Relaxed structures: Fm-3m TiN(100) on Im-3m Ta(110)

10 cells of TiN(100) on 12 of Ta(110), with [001] along [1-1-1]; the film is strained by +2.5% and +0.2% in the plane and −0.3% along its normal. The learned potential PET-MAD placed the film on the substrate, for up to three pairs of terminations. DFT then relaxed up to 6 Å on each side of the interface, with the rest of the substrate held and the rest of the film rigid, and the same atoms of each slab alone.

The interface (60 N, 60 Ta and 60 Ti atoms), relaxed in r2SCAN+rVV10:
180
Lattice="-8.5581 0 0 -1.9018 -10.7582 0 0 0 35.84" pbc="T T F"
Ta -8.557 -8.071 6.894
Ta -5.705 -8.071 6.894
Ta -2.852 -8.071 6.894
Ta -9.508 -5.382 6.894
Ta -6.656 -5.382 6.894
Ta -3.803 -5.382 6.894
Ta -7.607 -2.692 6.894
Ta -4.754 -2.692 6.894
Ta -1.901 -2.692 6.894
Ta -8.557 -0.003 6.894
Ta -5.705 -0.003 6.894
Ta -2.852 -0.003 6.894
Ta -9.509 -9.414 9.1
Ta -6.656 -9.414 9.1
Ta -3.803 -9.414 9.1
Ta -7.607 -6.725 9.1
Ta -4.754 -6.725 9.1
Ta -1.902 -6.725 9.1
Ta -8.558 -4.035 9.1
Ta -5.705 -4.035 9.1
Ta -2.852 -4.035 9.1
Ta -6.656 -1.346 9.1
Ta -3.803 -1.346 9.1
Ta -0.951 -1.346 9.1
Ta -8.558 -8.069 11.464
Ta -5.705 -8.069 11.464
Ta -2.853 -8.069 11.464
Ta -6.656 -5.379 11.464
Ta -3.804 -5.379 11.464
Ta -0.951 -5.379 11.464
Ta -7.607 -2.69 11.464
Ta -4.755 -2.69 11.464
Ta -1.902 -2.69 11.464
Ta -5.705 0 11.464
Ta -2.853 0 11.464
Ta 0 0 11.464
Ta -3.872 -1.454 13.62
Ta -6.695 -9.411 13.748
Ta -3.744 -9.345 13.668
Ta -2.835 -4.082 13.745
Ta -0.917 -1.358 13.713
Ta -9.483 -9.431 13.837
Ta -7.583 -6.719 13.799
Ta -4.754 -6.722 13.786
Ta -1.849 -6.727 13.805
Ta -5.73 -4.059 13.777
Ta -8.538 -4.035 13.799
Ta -6.685 -1.352 13.782
Ta -2.975 -0.099 15.553
Ta -2.001 -2.66 15.988
Ta -2.685 -7.93 16.089
Ta -3.82 -5.497 16.108
Ta -4.709 -2.866 16.101
Ta -5.577 -8.339 16.223
Ta -8.49 -8.056 16.176
Ta -6.587 -5.487 16.168
Ta -9.422 -5.144 16.236
Ta -2.249 -10.73 16.254
Ta -7.577 -2.543 16.259
Ta -5.67 -0.12 16.27
N -5.236 -4.534 17.822
N -7.384 -6.653 18.228
N -3.124 -6.697 18.207
N -3.194 -2.389 18.181
N -9.475 -8.784 18.271
Ti -3.237 -0.285 18.301
N -5.27 -8.751 18.358
N -0.988 -4.604 18.372
Ti -3.059 -4.404 18.427
N -7.492 -2.41 18.404
N -5.424 -0.195 18.384
N -1.044 -0.179 18.365
Ti -3.187 -8.896 18.517
Ti -7.337 -8.835 18.54
Ti -9.633 -6.755 18.523
Ti -5.175 -6.624 18.486
Ti -7.496 -4.538 18.526
Ti -5.44 -2.28 18.515
Ti -1.001 -2.291 18.473
Ti -7.511 -0.225 18.567
Ti -9.482 -8.808 20.504
N -7.351 -8.821 20.545
Ti -5.226 -8.817 20.5
N -3.069 -8.819 20.532
N -9.531 -6.672 20.537
Ti -7.376 -6.655 20.473
N -5.254 -6.663 20.517
Ti -3.132 -6.654 20.487
N -7.437 -4.517 20.542
Ti -5.284 -4.516 20.536
N -3.161 -4.511 20.489
Ti -1.03 -4.529 20.491
Ti -7.476 -2.383 20.526
N -5.334 -2.371 20.532
Ti -3.215 -2.375 20.488
N -1.069 -2.367 20.522
Ti -5.36 -0.222 20.527
N -3.245 -0.218 20.454
Ti -1.129 -0.204 20.511
N -7.535 -0.209 20.56
N -9.483 -8.823 22.616
Ti -7.332 -8.806 22.594
N -5.205 -8.826 22.614
Ti -3.077 -8.829 22.587
Ti -9.545 -6.68 22.591
N -7.39 -6.671 22.607
Ti -5.239 -6.662 22.579
N -3.115 -6.669 22.606
Ti -7.446 -4.538 22.592
N -5.297 -4.517 22.607
Ti -3.151 -4.51 22.578
N -1.02 -4.52 22.614
N -7.484 -2.371 22.625
Ti -5.333 -2.37 22.592
N -3.204 -2.364 22.6
Ti -1.077 -2.363 22.593
Ti -7.539 -0.205 22.599
N -5.389 -0.214 22.623
Ti -3.244 -0.227 22.597
N -1.116 -0.218 22.616
Ti -9.483 -8.821 24.717
N -7.341 -8.822 24.69
Ti -5.204 -8.821 24.717
N -3.062 -8.822 24.69
N -9.528 -6.671 24.69
Ti -7.391 -6.67 24.717
N -5.249 -6.671 24.69
Ti -3.112 -6.67 24.717
N -7.436 -4.519 24.69
Ti -5.299 -4.518 24.717
N -3.157 -4.519 24.69
Ti -1.02 -4.518 24.717
Ti -7.486 -2.366 24.717
N -5.344 -2.368 24.69
Ti -3.207 -2.366 24.717
N -1.065 -2.368 24.69
N -7.531 -0.216 24.69
Ti -5.394 -0.215 24.717
N -3.252 -0.216 24.69
Ti -1.115 -0.215 24.717
N -9.481 -8.824 26.809
Ti -7.342 -8.823 26.789
N -5.202 -8.824 26.809
Ti -3.063 -8.823 26.789
Ti -9.53 -6.672 26.789
N -7.389 -6.672 26.809
Ti -5.25 -6.672 26.789
N -3.11 -6.672 26.809
Ti -7.438 -4.52 26.789
N -5.297 -4.521 26.809
Ti -3.158 -4.52 26.789
N -1.018 -4.521 26.809
N -7.484 -2.369 26.809
Ti -5.345 -2.369 26.789
N -3.205 -2.369 26.809
Ti -1.066 -2.369 26.789
Ti -7.533 -0.217 26.789
N -5.392 -0.217 26.809
Ti -3.253 -0.217 26.789
N -1.113 -0.217 26.809
Ti -9.48 -8.825 28.776
Ti -5.201 -8.825 28.776
Ti -7.388 -6.673 28.776
Ti -3.109 -6.673 28.776
Ti -5.296 -4.521 28.776
Ti -1.017 -4.521 28.776
Ti -7.483 -2.369 28.776
Ti -3.204 -2.369 28.776
Ti -5.391 -0.218 28.776
Ti -1.112 -0.218 28.776
N -7.34 -8.822 28.943
N -3.061 -8.822 28.943
N -9.527 -6.67 28.943
N -5.248 -6.67 28.943
N -7.435 -4.519 28.943
N -3.156 -4.519 28.943
N -5.343 -2.367 28.943
N -1.064 -2.367 28.943
N -7.53 -0.215 28.943
N -3.251 -0.215 28.943

The strained slab of Fm-3m TiN(100) alone (60 N and 60 Ti atoms), relaxed in r2SCAN+rVV10:
120
Lattice="-8.5581 0 0 -1.9018 -10.7582 0 0 0 24" pbc="T T F"
N -9.466 -8.848 6.715
N -5.187 -8.849 6.715
N -7.374 -6.697 6.715
N -3.095 -6.697 6.715
N -5.282 -4.545 6.715
N -1.003 -4.545 6.715
N -7.469 -2.394 6.715
N -3.19 -2.393 6.715
N -5.377 -0.242 6.715
N -1.098 -0.242 6.715
Ti -7.326 -8.849 6.872
Ti -3.047 -8.849 6.872
Ti -9.513 -6.697 6.872
Ti -5.234 -6.697 6.872
Ti -7.422 -4.545 6.872
Ti -3.142 -4.546 6.872
Ti -5.329 -2.394 6.872
Ti -1.05 -2.394 6.872
Ti -7.516 -0.242 6.872
Ti -3.237 -0.242 6.872
N -7.326 -8.848 8.84
N -3.047 -8.848 8.84
N -9.513 -6.697 8.84
N -5.234 -6.697 8.84
N -7.421 -4.545 8.84
N -3.142 -4.545 8.84
N -5.329 -2.393 8.84
N -1.05 -2.393 8.84
N -7.516 -0.242 8.84
N -3.237 -0.242 8.84
Ti -9.465 -8.849 8.876
Ti -5.187 -8.848 8.876
Ti -7.373 -6.697 8.876
Ti -3.095 -6.696 8.877
Ti -5.281 -4.545 8.876
Ti -1.003 -4.545 8.877
Ti -7.469 -2.393 8.876
Ti -3.189 -2.394 8.876
Ti -5.377 -0.241 8.877
Ti -1.097 -0.242 8.876
Ti -7.326 -8.848 10.932
Ti -3.047 -8.848 10.932
Ti -9.513 -6.697 10.932
Ti -5.234 -6.696 10.932
Ti -7.421 -4.545 10.932
Ti -3.142 -4.545 10.932
Ti -5.329 -2.393 10.932
Ti -1.05 -2.393 10.932
Ti -7.516 -0.242 10.932
Ti -3.237 -0.242 10.932
N -9.465 -8.848 10.976
N -5.186 -8.848 10.976
N -7.373 -6.697 10.976
N -3.094 -6.697 10.976
N -5.281 -4.545 10.976
N -1.002 -4.545 10.976
N -7.468 -2.394 10.976
N -3.189 -2.394 10.976
N -5.376 -0.242 10.976
N -1.097 -0.242 10.976
N -7.325 -8.848 13.039
N -3.046 -8.848 13.039
N -9.512 -6.697 13.039
N -5.233 -6.697 13.039
N -7.42 -4.545 13.039
N -3.141 -4.545 13.039
N -5.328 -2.393 13.039
N -1.049 -2.393 13.039
N -7.515 -0.242 13.039
N -3.236 -0.242 13.039
Ti -9.466 -8.847 13.066
Ti -5.187 -8.847 13.066
Ti -7.375 -6.696 13.066
Ti -3.095 -6.696 13.066
Ti -5.282 -4.544 13.066
Ti -1.003 -4.544 13.066
Ti -7.47 -2.392 13.066
Ti -3.191 -2.392 13.066
Ti -5.378 -0.241 13.066
Ti -1.099 -0.241 13.066
Ti -7.326 -8.849 15.138
Ti -3.047 -8.849 15.138
Ti -9.513 -6.698 15.138
Ti -5.234 -6.698 15.138
Ti -7.421 -4.546 15.138
Ti -3.142 -4.546 15.138
Ti -5.329 -2.394 15.138
Ti -1.05 -2.394 15.138
Ti -7.516 -0.243 15.138
Ti -3.237 -0.243 15.138
N -9.464 -8.85 15.158
N -5.185 -8.85 15.158
N -7.372 -6.698 15.158
N -3.093 -6.698 15.158
N -5.28 -4.546 15.158
N -1.001 -4.546 15.158
N -7.468 -2.395 15.158
N -3.188 -2.395 15.158
N -5.375 -0.243 15.158
N -1.096 -0.243 15.158
Ti -9.464 -8.85 17.125
Ti -5.185 -8.85 17.125
Ti -7.372 -6.699 17.125
Ti -3.093 -6.699 17.125
Ti -5.28 -4.547 17.125
Ti -1.001 -4.547 17.125
Ti -7.467 -2.395 17.125
Ti -3.188 -2.395 17.125
Ti -5.375 -0.244 17.125
Ti -1.096 -0.244 17.125
N -7.323 -8.848 17.292
N -3.044 -8.848 17.292
N -9.51 -6.696 17.292
N -5.231 -6.696 17.292
N -7.418 -4.545 17.292
N -3.139 -4.545 17.292
N -5.326 -2.393 17.292
N -1.047 -2.393 17.292
N -7.513 -0.241 17.292
N -3.235 -0.241 17.292
